Relaxed structures from a DFT study of an O vacancy in amorphous In-Ga oxide (In:Ga = 1:1)

They can include metastable forms and reference structures, such as a clean host or a free molecule. Learned potentials proposed many of the starting structures, and made any amorphous part.

A periodic cell (Ga36In36O107, charge +2), relaxed in r2SCAN:
179
Lattice="13.2056 0 0 0 13.2056 0 0 0 13.2056" pbc="T T T"
O 12.272 3.199 0.103
Ga 1.768 6.464 0.062
In 10.575 4.618 0.497
Ga 12.501 8.747 0.53
In 1.067 3.257 0.807
O 9.212 6.433 0.81
O 2.883 7.668 0.859
O 4.953 2.825 1.041
Ga 2.393 9.446 1.036
In 6.495 12.716 1.025
O 9.614 2.558 1.113
Ga 7.816 9.581 1.203
O 1.555 5.211 1.406
O 11.725 11.172 1.373
O 1.654 11.837 1.401
Ga 6.243 4.14 1.545
In 11.492 1.562 1.596
In 4.846 7.827 1.641
O 0.621 9.432 1.609
O 4.528 13.087 1.71
O 3.982 9.878 1.826
O 7.822 11.33 1.77
O 2.209 1.814 1.901
O 9.491 9.337 1.883
O 5.509 5.755 1.997
O 11.771 7.942 2.008
Ga 4.015 1.629 2.139
Ga 9.983 7.551 2.056
O 6.74 8.563 2.332
Ga 0.099 11.573 2.328
In 9.828 11.387 2.444
O 10.775 5.083 2.491
O 13.023 2.685 2.593
O 10.127 0.337 2.788
O 6.938 0.793 2.764
O 12.842 0.112 2.92
In 8.606 1.962 2.851
O 7.424 3.794 2.907
In 3.654 11.586 2.985
Ga 1.069 1.29 3.29
Ga 12.917 8.742 3.294
In 2.134 5.885 3.374
O 3.922 7.294 3.574
O 9.233 7.142 3.698
O 0.744 7.357 3.747
In 8.915 5.044 3.76
Ga 5.14 5.847 3.814
O 4.418 1.895 3.946
In 12.017 4.094 3.852
O 0.059 10.553 3.891
O 3.748 4.654 4.022
O 2.145 12.775 3.978
O 9.83 3.099 4.136
Ga 7.133 8.433 4.197
Ga 5.921 0.843 4.298
O 10.49 11.273 4.496
In 11.386 0.112 4.558
O 0.711 4.796 4.626
O 6.561 6.697 4.599
O 2.967 10.26 4.568
O 4.945 12.47 4.627
O 11.713 8.634 4.848
O 1.739 1.954 4.873
O 5.789 9.487 5.039
Ga 10.025 7.859 5.238
O 8.592 9.144 5.174
O 7.678 11.948 5.227
O 12.112 2.272 5.255
O 11.357 5.55 5.308
Ga 1.557 11.246 5.264
Ga 2.931 0.578 5.416
Ga 4.027 3.387 5.38
In 3.867 8.537 5.36
In 13.145 6.659 5.565
Ga 12.1 10.416 5.612
Ga 5.987 11.241 5.573
O 9.748 0.7 5.793
O 6.888 1.448 5.761
Ga 10.326 2.445 5.782
O 8.585 5.218 5.769
Ga 9.147 10.812 5.79
O 12.727 12.326 5.802
O 5.707 4.007 5.859
O 2.193 7.233 5.968
In 0.832 3.319 6.19
O 0.611 10.118 6.433
Ga 8.104 0.185 6.51
O 3.871 1.781 6.465
In 6.756 5.825 6.592
O 2.377 12.411 6.59
O 2.858 4.234 6.729
O 4.754 6.896 6.796
O 10.114 7.398 6.997
O 10.743 10.314 6.981
Ga 6.614 2.858 7.073
In 10.194 5.25 7.084
Ga 3.117 6.027 7.105
O 10.112 3.161 7.39
O 12.985 7.603 7.408
O 5.715 11.608 7.381
O 8.694 11.729 7.481
O 13.08 4.596 7.641
In 1.612 8.706 7.605
O 3.642 9.447 7.626
In 13.1 13.186 7.628
O 0.769 1.822 7.719
O 7.316 4.314 8.014
O 7.23 7.29 8.032
O 7.878 1.225 8.124
In 3.697 11.656 8.075
Ga 3.629 2.119 8.273
O 11.098 0.046 8.416
In 11.226 8.517 8.385
O 5.385 2.633 8.546
O 2.386 6.847 8.623
In 5.272 8.011 8.639
Ga 10.313 11.577 8.56
In 9.803 1.747 8.916
In 7.141 11.194 8.907
In 0.46 6.16 8.957
O 3.621 0.397 9.053
O 9.822 5.671 9.107
In 0.07 3.142 9.226
O 0.865 12.316 9.243
Ga 8.477 7.008 9.337
O 11.508 10.439 9.527
O 2.551 2.849 9.599
O 1.058 9.508 9.579
O 5.088 6.155 9.665
O 6.546 9.408 9.707
In 6.371 1.343 9.838
O 11.206 3.196 9.841
O 12.286 7.387 9.843
O 9.545 8.437 9.764
In 6.402 4.542 9.9
O 9.005 11.37 10.042
Ga 13.177 10.937 10.063
O 4.017 11.077 10.075
In 1.882 0.769 10.257
O 0.77 4.716 10.446
O 6.73 12.616 10.417
O 0.071 1.612 10.649
O 7.47 2.881 10.603
Ga 10.325 4.721 10.564
In 2.761 9.53 10.632
O 7.759 6.066 10.788
O 4.328 8.314 10.821
O 9.676 0.987 10.9
Ga 2.517 4.239 10.951
O 4.639 4.286 11.344
Ga 4.475 6.465 11.39
In 9.6 9.705 11.374
Ga 8.661 12.722 11.438
In 4.628 12.5 11.472
O 5.049 1.341 11.608
Ga 12.011 7.253 11.58
In 11.503 2.016 11.662
In 5.952 9.392 11.71
O 2.72 5.994 11.765
O 11.109 5.745 11.91
O 13.087 11.42 11.914
O 2.592 13.004 11.938
O 9.831 3.626 11.973
O 11.314 8.846 12.333
Ga 4.369 2.818 12.448
O 2.49 3.073 12.447
In 8.195 2.514 12.53
O 2.288 10.133 12.53
O 9.802 11.524 12.483
O 7.87 9.032 12.614
O 5.69 11.215 12.743
O 7.757 0.465 12.843
In 7.572 6.387 12.803
O 5.636 7.273 12.775
O 0.251 7.404 12.769
Ga 1.544 11.816 12.784
Ga 11.545 11.922 12.873
O 11.803 0.488 13.083
O 7.176 4.3 13.193

A periodic cell (Ga36In36O107, charge +2), relaxed in HSE06:
179
Lattice="13.2056 0 0 0 13.2056 0 0 0 13.2056" pbc="T T T"
O 7.176 4.298 0
O 12.288 3.201 0.097
Ga 1.791 6.46 0.076
In 10.596 4.615 0.492
Ga 12.512 8.69 0.524
In 1.075 3.265 0.808
O 9.221 6.444 0.797
O 2.89 7.691 0.85
O 4.955 2.825 1.036
Ga 2.38 9.465 1.034
In 6.507 12.743 1.018
O 9.621 2.555 1.111
Ga 7.809 9.604 1.208
O 1.572 5.212 1.421
O 11.705 11.21 1.384
O 1.619 11.822 1.384
In 11.49 1.564 1.592
Ga 6.236 4.145 1.551
In 4.837 7.848 1.644
O 0.607 9.406 1.602
O 4.548 13.1 1.723
O 3.963 9.899 1.826
O 7.834 11.358 1.751
O 2.213 1.828 1.911
O 9.471 9.349 1.902
O 5.511 5.767 1.997
O 11.754 7.939 2.008
Ga 4.019 1.637 2.148
Ga 9.964 7.567 2.054
O 6.723 8.596 2.34
Ga 0.081 11.585 2.334
In 9.824 11.404 2.449
O 10.774 5.034 2.489
O 13.016 2.682 2.578
O 10.135 0.356 2.793
O 6.951 0.814 2.772
In 8.611 1.979 2.842
O 12.844 0.118 2.933
O 7.439 3.814 2.894
In 3.679 11.597 3
Ga 1.061 1.299 3.281
Ga 12.911 8.737 3.29
In 2.121 5.882 3.393
O 3.915 7.309 3.567
O 9.259 7.122 3.702
In 8.926 5.038 3.773
Ga 5.131 5.871 3.802
O 0.716 7.338 3.756
O 4.427 1.908 3.95
In 12.016 4.075 3.857
O 0.061 10.549 3.882
O 3.749 4.677 4.027
O 2.16 12.775 3.976
O 9.794 3.098 4.157
Ga 7.107 8.446 4.206
Ga 5.925 0.851 4.301
O 10.482 11.283 4.483
In 11.381 0.117 4.557
O 0.697 4.795 4.631
O 6.54 6.714 4.612
O 2.982 10.263 4.561
O 4.981 12.459 4.603
O 11.706 8.641 4.84
O 1.703 1.95 4.873
O 5.783 9.496 5.057
O 12.092 2.272 5.232
Ga 10.016 7.881 5.235
O 8.583 9.147 5.162
O 7.691 11.949 5.241
O 11.361 5.502 5.331
Ga 1.574 11.234 5.257
Ga 2.883 0.59 5.431
Ga 4.022 3.403 5.385
In 3.867 8.549 5.356
In 13.114 6.65 5.563
Ga 12.105 10.42 5.608
Ga 6.002 11.25 5.577
O 9.756 0.699 5.804
O 6.873 1.431 5.789
Ga 10.322 2.445 5.785
O 8.563 5.229 5.775
Ga 9.154 10.813 5.784
O 12.705 12.326 5.807
O 5.7 3.999 5.872
O 2.21 7.266 5.955
In 0.837 3.33 6.198
O 0.617 10.116 6.417
Ga 8.116 0.187 6.523
O 3.822 1.798 6.465
In 6.742 5.821 6.6
O 2.395 12.391 6.579
O 2.844 4.27 6.694
O 4.762 6.902 6.818
O 10.132 7.392 6.984
O 10.736 10.305 6.961
Ga 6.589 2.847 7.084
In 10.163 5.248 7.08
Ga 3.114 6.05 7.084
O 10.109 3.164 7.39
O 12.995 7.597 7.396
O 5.724 11.6 7.384
O 8.692 11.716 7.483
In 1.611 8.711 7.595
O 3.636 9.449 7.631
In 13.064 13.191 7.624
O 0.712 1.824 7.702
O 13.118 4.589 7.66
O 7.252 4.313 8.034
O 7.915 1.219 8.14
O 7.234 7.269 8.052
In 3.714 11.634 8.06
Ga 3.64 2.058 8.291
O 11.085 0.022 8.414
In 11.229 8.493 8.384
O 5.395 2.543 8.542
O 2.386 6.862 8.601
In 5.288 8.008 8.644
Ga 10.307 11.552 8.552
In 9.839 1.731 8.902
In 0.486 6.154 8.947
In 7.151 11.199 8.905
O 3.571 0.348 9.039
O 9.808 5.648 9.107
In 0.103 3.144 9.238
O 0.812 12.323 9.232
Ga 8.479 6.993 9.357
O 11.514 10.409 9.491
O 2.551 2.804 9.591
O 1.078 9.524 9.572
O 5.103 6.192 9.723
O 6.531 9.424 9.695
O 11.228 3.189 9.841
O 12.302 7.362 9.829
O 9.561 8.411 9.784
In 6.426 1.346 9.863
In 6.389 4.558 9.929
O 9.016 11.346 10.036
Ga 13.165 10.927 10.052
O 4.028 11.086 10.069
In 1.855 0.737 10.244
O 0.84 4.718 10.422
O 6.77 12.62 10.412
O 7.446 2.907 10.643
Ga 10.343 4.705 10.557
In 2.767 9.565 10.631
O 0.076 1.62 10.653
O 7.755 6.065 10.808
O 9.686 0.99 10.885
Ga 2.57 4.218 10.948
O 4.33 8.363 10.863
O 4.614 4.222 11.294
Ga 4.471 6.539 11.418
In 9.61 9.698 11.377
Ga 8.673 12.725 11.424
In 4.615 12.501 11.464
O 5.052 1.313 11.6
Ga 12.02 7.236 11.564
In 11.514 2.017 11.661
In 5.971 9.43 11.701
O 2.762 5.976 11.803
O 11.122 5.73 11.9
O 13.067 11.432 11.896
O 2.574 12.978 11.914
O 9.847 3.621 11.976
O 11.331 8.826 12.324
Ga 4.37 2.788 12.441
In 8.211 2.525 12.54
O 2.497 3.072 12.46
O 2.25 10.126 12.522
O 9.815 11.524 12.454
O 7.868 9.084 12.614
O 5.682 11.239 12.733
O 7.766 0.481 12.832
In 7.57 6.365 12.817
O 5.657 7.287 12.791
O 0.252 7.358 12.769
Ga 1.518 11.81 12.774
Ga 11.541 11.932 12.876
O 11.788 0.499 13.082

A periodic cell (Ga36In36O107, charge +2), relaxed in r2SCAN:
179
Lattice="13.2056 0 0 0 13.2056 0 0 0 13.2056" pbc="T T T"
Ga 1.81 6.421 0.032
O 12.267 3.26 0.14
O 7.253 4.2 0.076
In 10.558 4.654 0.531
Ga 12.537 8.673 0.523
In 1.058 3.269 0.843
O 9.194 6.448 0.797
O 2.951 7.632 0.766
Ga 2.424 9.396 1.003
In 6.443 12.65 0.966
O 9.608 2.514 1.145
O 4.882 2.818 1.076
Ga 7.826 9.551 1.194
O 1.596 5.212 1.416
O 11.77 11.207 1.432
O 1.671 11.837 1.397
In 11.483 1.574 1.633
Ga 6.213 4.071 1.566
In 4.888 7.793 1.635
O 0.653 9.393 1.573
O 4.487 13.05 1.647
O 7.819 11.314 1.731
O 4.008 9.824 1.803
O 2.172 1.811 1.914
O 9.513 9.329 1.859
O 5.507 5.713 1.977
O 11.786 7.914 2.018
Ga 3.978 1.566 2.136
Ga 9.988 7.537 2.053
O 6.79 8.499 2.325
In 9.829 11.362 2.437
Ga 0.14 11.633 2.364
O 10.701 5.118 2.521
O 12.996 2.736 2.622
O 6.9 0.798 2.681
O 10.098 0.317 2.794
In 8.577 1.948 2.878
O 12.827 0.156 2.951
O 7.353 3.758 2.975
In 3.675 11.545 2.955
Ga 1.031 1.34 3.318
Ga 12.959 8.774 3.265
In 2.17 5.875 3.385
O 3.962 7.246 3.573
O 9.171 7.157 3.679
O 0.835 7.412 3.696
In 8.814 5.049 3.796
Ga 5.172 5.797 3.803
In 11.978 4.179 3.867
O 0.11 10.578 3.887
O 4.324 1.699 3.991
O 3.779 4.601 4.048
O 2.161 12.765 3.96
Ga 5.926 0.746 4.245
O 9.775 3.115 4.161
Ga 7.284 8.307 4.184
In 11.326 0.074 4.547
O 3.021 10.219 4.537
O 10.522 11.237 4.484
O 5.087 12.303 4.48
O 0.69 4.856 4.634
O 6.638 6.564 4.581
O 11.784 8.647 4.839
O 1.688 1.966 4.904
O 5.898 9.355 5.026
O 11.343 5.812 5.216
Ga 10.142 7.711 5.238
O 8.693 9.057 5.218
O 7.774 11.861 5.238
Ga 2.973 0.652 5.346
O 12.087 2.436 5.275
Ga 1.673 11.267 5.255
In 3.936 8.518 5.358
Ga 4.02 3.448 5.498
In 0.006 6.784 5.52
Ga 6.074 11.124 5.513
Ga 12.155 10.449 5.601
O 6.87 1.362 5.718
O 9.743 0.709 5.793
Ga 10.293 2.462 5.804
O 8.713 5.285 5.827
Ga 9.22 10.723 5.825
O 12.682 12.394 5.828
O 5.741 3.956 5.919
O 2.218 7.261 5.969
In 0.774 3.364 6.185
O 0.672 10.194 6.415
Ga 8.107 0.124 6.493
O 3.83 1.848 6.51
O 2.537 12.432 6.518
In 6.827 5.761 6.622
O 2.788 4.292 6.755
O 4.785 6.846 6.8
O 10.165 7.421 7.048
O 10.811 10.364 6.998
Ga 6.638 2.761 7.108
In 10.396 5.264 7.104
Ga 3.116 6.068 7.134
O 5.741 11.546 7.298
O 10.145 3.174 7.421
O 13.011 7.694 7.384
O 8.692 11.686 7.536
In 12.894 0.094 7.645
O 12.851 4.697 7.575
In 1.644 8.768 7.59
O 3.69 9.41 7.572
O 0.628 1.916 7.747
O 7.388 4.232 8.02
In 3.752 11.664 8.044
O 7.81 1.229 8.069
O 7.25 7.244 8.056
Ga 3.631 2.14 8.328
In 11.227 8.609 8.384
O 10.943 0.159 8.486
O 5.384 2.659 8.598
O 2.354 6.868 8.643
In 5.285 7.976 8.639
Ga 10.25 11.661 8.646
In 0.391 6.229 8.889
In 7.096 11.168 8.901
In 9.597 1.893 9.028
O 3.535 0.42 9.064
O 9.933 5.736 9.085
In 12.972 3.215 9.153
O 0.702 12.427 9.219
Ga 8.56 7.012 9.289
O 1.036 9.584 9.54
O 2.559 2.909 9.627
O 11.434 10.522 9.6
O 5.182 6.122 9.668
O 6.501 9.385 9.706
O 12.306 7.502 9.84
O 9.517 8.506 9.753
In 6.325 1.336 9.895
O 11.019 3.261 9.915
In 6.486 4.497 9.899
O 3.853 11.045 10.029
Ga 13.151 10.989 10.058
In 1.778 0.82 10.216
O 8.902 11.457 10.158
O 6.34 12.57 10.202
O 0.558 4.754 10.37
O 7.644 2.789 10.514
Ga 10.091 4.824 10.649
In 2.72 9.437 10.629
O 0.04 1.782 10.656
O 8.033 5.894 10.797
O 4.299 8.234 10.845
Ga 2.223 4.211 10.926
O 9.733 1.016 11.011
Ga 4.513 6.341 11.39
In 9.618 9.706 11.412
In 4.528 12.508 11.383
O 4.987 4.392 11.549
O 5.024 1.392 11.638
Ga 12.013 7.236 11.558
Ga 8.865 12.713 11.586
In 11.494 2.096 11.714
O 2.708 5.885 11.7
In 5.918 9.375 11.712
O 11.062 5.781 11.928
O 13.127 11.429 11.916
O 2.529 13.055 11.896
O 9.789 3.665 12.064
O 11.343 8.83 12.343
Ga 4.366 2.902 12.443
O 2.477 3.142 12.442
In 8.219 2.447 12.544
O 2.32 10.13 12.52
O 7.864 9.097 12.588
O 9.923 11.496 12.557
O 5.693 7.238 12.749
O 0.279 7.344 12.74
O 5.604 11.223 12.685
O 7.711 0.396 12.762
In 7.559 6.267 12.799
Ga 1.584 11.812 12.78
Ga 11.653 11.944 12.935
O 11.859 0.525 13.111

A periodic cell (Ga36In36O107, charge +2), relaxed in HSE06:
179
Lattice="13.2056 0 0 0 13.2056 0 0 0 13.2056" pbc="T T T"
Ga 1.819 6.405 0.036
O 12.277 3.267 0.131
O 7.232 4.175 0.093
In 10.585 4.659 0.524
Ga 12.541 8.629 0.522
In 1.059 3.27 0.844
O 9.202 6.443 0.779
O 2.954 7.617 0.771
In 6.444 12.649 0.938
Ga 2.417 9.38 0.988
O 9.605 2.499 1.141
O 4.862 2.798 1.088
Ga 7.806 9.543 1.2
O 1.604 5.204 1.429
O 11.765 11.233 1.44
O 1.634 11.835 1.373
In 11.466 1.575 1.637
Ga 6.188 4.053 1.582
In 4.881 7.781 1.644
O 0.649 9.366 1.558
O 4.492 13.022 1.621
O 7.819 11.315 1.7
O 3.997 9.814 1.784
O 2.153 1.812 1.923
O 9.491 9.318 1.856
O 5.484 5.694 1.995
Ga 9.972 7.531 2.05
O 11.771 7.912 2.022
Ga 3.956 1.521 2.128
O 6.779 8.491 2.337
In 9.82 11.347 2.41
Ga 0.134 11.656 2.378
O 10.697 5.084 2.516
O 12.972 2.745 2.607
O 6.9 0.801 2.665
O 10.081 0.307 2.778
In 8.564 1.952 2.861
In 3.703 11.528 2.949
O 12.802 0.168 2.972
O 7.353 3.764 2.97
Ga 0.99 1.367 3.316
Ga 12.962 8.774 3.255
In 2.176 5.879 3.391
O 3.963 7.241 3.585
O 9.177 7.127 3.676
O 0.839 7.412 3.693
In 8.817 5.027 3.81
Ga 5.171 5.797 3.817
In 12.001 4.225 3.86
O 0.101 10.573 3.874
O 2.164 12.737 3.943
O 4.297 1.578 3.981
O 3.78 4.61 4.105
Ga 5.933 0.7 4.232
O 9.73 3.091 4.161
Ga 7.293 8.277 4.196
O 10.505 11.207 4.445
O 5.174 12.22 4.402
In 11.264 0.011 4.524
O 3.047 10.203 4.516
O 0.699 4.887 4.641
O 6.637 6.543 4.605
O 11.801 8.647 4.838
O 1.629 1.954 4.91
O 5.922 9.321 5.049
O 11.356 5.852 5.215
Ga 10.17 7.681 5.237
O 8.71 9.023 5.216
Ga 1.742 11.281 5.244
Ga 2.975 0.702 5.301
O 12.084 2.585 5.277
O 7.814 11.836 5.259
In 3.951 8.528 5.369
In 0.017 6.819 5.521
Ga 6.114 11.092 5.506
Ga 4.001 3.566 5.628
Ga 12.184 10.453 5.593
O 6.846 1.315 5.73
O 9.764 0.722 5.798
Ga 10.302 2.482 5.793
O 8.738 5.281 5.837
Ga 9.244 10.685 5.822
O 12.62 12.416 5.835
O 5.756 3.956 5.963
O 2.223 7.319 5.984
In 0.75 3.39 6.186
O 0.704 10.25 6.399
Ga 8.128 0.116 6.494
O 3.753 1.928 6.514
O 2.636 12.449 6.469
In 6.86 5.744 6.641
O 2.74 4.386 6.798
O 4.791 6.864 6.832
O 10.822 10.354 6.968
Ga 6.644 2.729 7.132
In 10.423 5.267 7.113
O 10.186 7.414 7.055
Ga 3.105 6.148 7.167
O 5.762 11.522 7.282
O 10.149 3.18 7.417
O 13.025 7.731 7.378
In 12.845 0.124 7.633
O 12.835 4.733 7.592
In 1.641 8.819 7.588
O 3.686 9.429 7.561
O 8.701 11.671 7.552
O 0.555 1.947 7.735
O 7.363 4.216 8.046
In 3.786 11.657 8.024
O 7.84 1.241 8.062
O 7.266 7.219 8.077
Ga 3.638 2.096 8.351
In 11.222 8.615 8.379
O 10.921 0.161 8.494
O 5.392 2.59 8.598
In 5.318 7.967 8.648
O 2.338 6.939 8.665
Ga 10.232 11.668 8.668
In 0.398 6.257 8.878
In 7.098 11.175 8.896
In 9.622 1.891 9.013
O 3.483 0.388 9.051
O 9.926 5.72 9.091
In 12.969 3.243 9.16
O 0.642 12.459 9.201
Ga 8.575 7.004 9.31
O 1.051 9.618 9.539
O 2.573 2.884 9.639
O 11.433 10.525 9.569
O 5.197 6.137 9.698
O 6.489 9.399 9.694
O 12.305 7.507 9.828
O 9.525 8.503 9.774
In 6.352 1.344 9.936
O 11.022 3.259 9.922
In 6.492 4.508 9.918
O 3.844 11.041 10.006
Ga 13.142 11.003 10.042
O 6.286 12.58 10.135
In 1.748 0.807 10.208
O 8.892 11.465 10.176
O 0.598 4.77 10.334
O 7.634 2.803 10.546
In 2.733 9.44 10.617
O 0.046 1.813 10.659
Ga 10.103 4.817 10.653
O 8.033 5.893 10.815
Ga 2.238 4.199 10.924
O 4.309 8.249 10.885
O 9.745 1.031 11.004
In 4.51 12.507 11.348
Ga 4.523 6.347 11.414
In 9.614 9.698 11.429
O 4.985 4.378 11.544
Ga 12.018 7.233 11.544
O 5.011 1.379 11.637
Ga 8.901 12.724 11.595
In 11.505 2.099 11.716
O 2.725 5.868 11.713
In 5.925 9.392 11.701
O 11.08 5.773 11.92
O 13.117 11.448 11.896
O 2.512 13.027 11.863
O 9.793 3.674 12.077
O 11.35 8.816 12.342
Ga 4.366 2.892 12.447
O 2.479 3.149 12.453
O 2.293 10.106 12.505
O 9.95 11.494 12.541
In 8.233 2.452 12.554
O 7.85 9.133 12.587
O 5.599 11.24 12.646
O 7.715 0.4 12.738
O 0.274 7.307 12.742
In 7.554 6.22 12.813
O 5.712 7.214 12.767
Ga 1.575 11.792 12.765
Ga 11.668 11.953 12.943
O 11.839 0.538 13.117

A periodic cell (Ga36In36O107), relaxed in r2SCAN:
179
Lattice="13.2056 0 0 0 13.2056 0 0 0 13.2056" pbc="T T T"
Ga 1.873 6.44 0.174
In 1.083 3.235 0.619
In 10.728 4.606 0.56
O 6.407 8.47 0.609
Ga 12.542 8.702 0.618
O 7.179 3.234 0.658
O 4.481 3.247 0.869
O 9.216 6.287 0.94
Ga 5.944 4.544 1.008
In 6.584 12.776 1.008
O 2.881 7.641 1.117
Ga 2.382 9.406 1.082
O 9.765 2.657 1.222
O 1.589 5.128 1.448
O 1.71 11.832 1.447
O 4.572 0.112 1.537
O 11.802 11.104 1.452
In 11.413 1.486 1.667
O 0.629 9.41 1.721
Ga 7.475 9.508 1.719
O 2.216 1.809 1.834
O 7.763 11.31 1.844
O 5.113 5.945 1.878
O 9.298 9.265 1.863
Ga 4.049 1.862 2.033
Ga 9.959 7.574 2.044
In 4.832 8.031 2.009
O 11.772 7.914 2.103
O 3.757 9.916 2.192
O 13 2.714 2.379
In 9.804 11.309 2.419
Ga 0.175 11.513 2.446
In 8.065 2.561 2.458
O 10.159 0.158 2.708
O 6.987 0.84 2.728
In 3.63 11.882 2.723
O 12.912 0.066 2.945
O 6.784 4.375 2.977
Ga 0.939 1.442 3.114
O 6.493 8.902 3.148
In 11.989 4.593 3.292
In 2.264 5.79 3.375
Ga 12.975 8.654 3.438
Ga 5.319 5.539 3.682
O 9.421 6.991 3.683
O 4.498 1.86 3.839
O 3.978 7.145 3.816
O 0.925 7.35 3.933
O 9.189 3.336 4.044
O 0.22 10.492 4.031
O 3.821 4.513 4.079
In 8.355 5.262 4.051
Ga 5.912 0.677 4.219
O 2.257 12.368 4.218
O 5.051 12.209 4.368
In 11.24 0.105 4.515
O 0.683 4.684 4.485
O 10.385 11.184 4.533
O 6.597 6.535 4.733
O 1.515 1.795 4.798
O 11.741 2.368 4.781
Ga 7.053 8.374 4.786
O 11.732 8.714 4.875
O 11.468 5.795 5.114
Ga 4.225 3.192 5.349
Ga 10.242 7.585 5.274
O 7.577 11.68 5.312
O 8.692 8.892 5.417
Ga 2.63 0.499 5.491
Ga 10.004 2.534 5.466
Ga 1.522 11.076 5.481
In 3.919 8.084 5.641
Ga 11.971 10.498 5.639
O 9.582 0.746 5.671
In 0.194 6.467 5.73
Ga 5.82 11.131 5.684
O 6.707 1.191 5.787
O 5.735 9.257 5.8
O 12.528 12.401 5.81
In 0.246 3.133 5.862
O 5.933 3.82 5.855
Ga 9.084 10.648 5.873
O 8.787 5.519 6.016
O 2.815 9.811 5.969
O 3.832 1.536 6.36
O 2.29 6.82 6.358
Ga 8.043 0.085 6.46
O 3.179 3.904 6.845
In 6.833 5.667 6.787
O 0.313 10.314 6.758
O 2.089 12.471 6.797
O 4.866 6.625 7.038
In 10.597 5.198 7.085
O 10.484 7.359 7.066
O 10.655 10.354 7.076
Ga 6.696 2.686 7.178
O 10.205 3.132 7.153
O 12.917 4.739 7.418
Ga 3.294 5.647 7.415
O 5.438 11.661 7.429
O 0.283 1.885 7.485
O 0.054 7.657 7.486
O 8.584 11.747 7.546
In 1.693 8.968 7.658
In 13.062 13.082 7.7
O 7.87 1.305 8.032
Ga 3.491 2.355 8.074
O 7.398 7.266 8.076
O 7.38 4.199 8.156
In 3.52 12.024 8.294
O 11.017 0.039 8.403
O 5.293 2.635 8.442
In 11.466 8.626 8.375
O 3.555 8.726 8.617
Ga 10.249 11.584 8.59
In 5.508 7.967 8.717
In 9.81 1.798 8.785
In 6.99 11.282 8.922
O 10.148 5.71 9.041
In 0.498 6.179 8.966
In 13.129 3.18 9.105
O 2.569 5.781 9.089
O 3.572 0.695 9.176
Ga 8.808 7.003 9.201
O 2.225 2.919 9.341
O 0.946 12.405 9.337
O 9.708 8.544 9.553
O 11.575 10.545 9.612
O 1.192 9.563 9.705
O 11.053 3.251 9.782
O 6.366 9.551 9.796
In 6.049 1.412 9.889
O 12.471 7.513 9.921
O 5.423 6.312 9.95
In 6.562 4.613 10.058
Ga 0.103 10.974 10.137
O 3.822 11.176 10.144
O 8.942 11.422 10.078
O 6.406 12.675 10.301
O 13.104 1.552 10.437
O 0.52 4.715 10.447
In 1.865 1.038 10.471
Ga 2.445 4.436 10.568
Ga 10.132 4.825 10.64
In 3.048 9.308 10.637
O 7.337 2.822 10.66
O 8.303 5.9 10.75
O 9.69 1.054 10.878
O 4.428 4.131 10.992
In 9.869 9.712 11.237
Ga 8.945 12.68 11.484
In 11.5 2.088 11.614
Ga 4.595 6.289 11.598
Ga 12.143 7.19 11.629
In 4.581 12.499 11.558
O 4.496 8.209 11.668
O 5.014 1.336 11.776
O 2.785 5.903 11.897
In 6.178 9.5 11.914
O 9.805 3.66 12.044
O 11.04 5.828 11.957
O 8.183 8.803 12.027
O 13.186 11.401 11.999
O 2.572 13.079 12.042
O 2.259 2.917 12.08
Ga 4.123 2.838 12.279
In 8.301 2.328 12.411
O 11.425 8.793 12.388
O 10.03 11.473 12.448
O 6.103 5.65 12.616
In 7.878 6.836 12.629
O 2.415 10.085 12.577
O 7.922 0.3 12.793
Ga 1.645 11.752 12.8
O 0.317 7.335 12.901
O 5.689 11.318 12.853
Ga 11.7 11.946 12.984
O 11.825 0.539 13.086
O 12.345 3.302 13.103
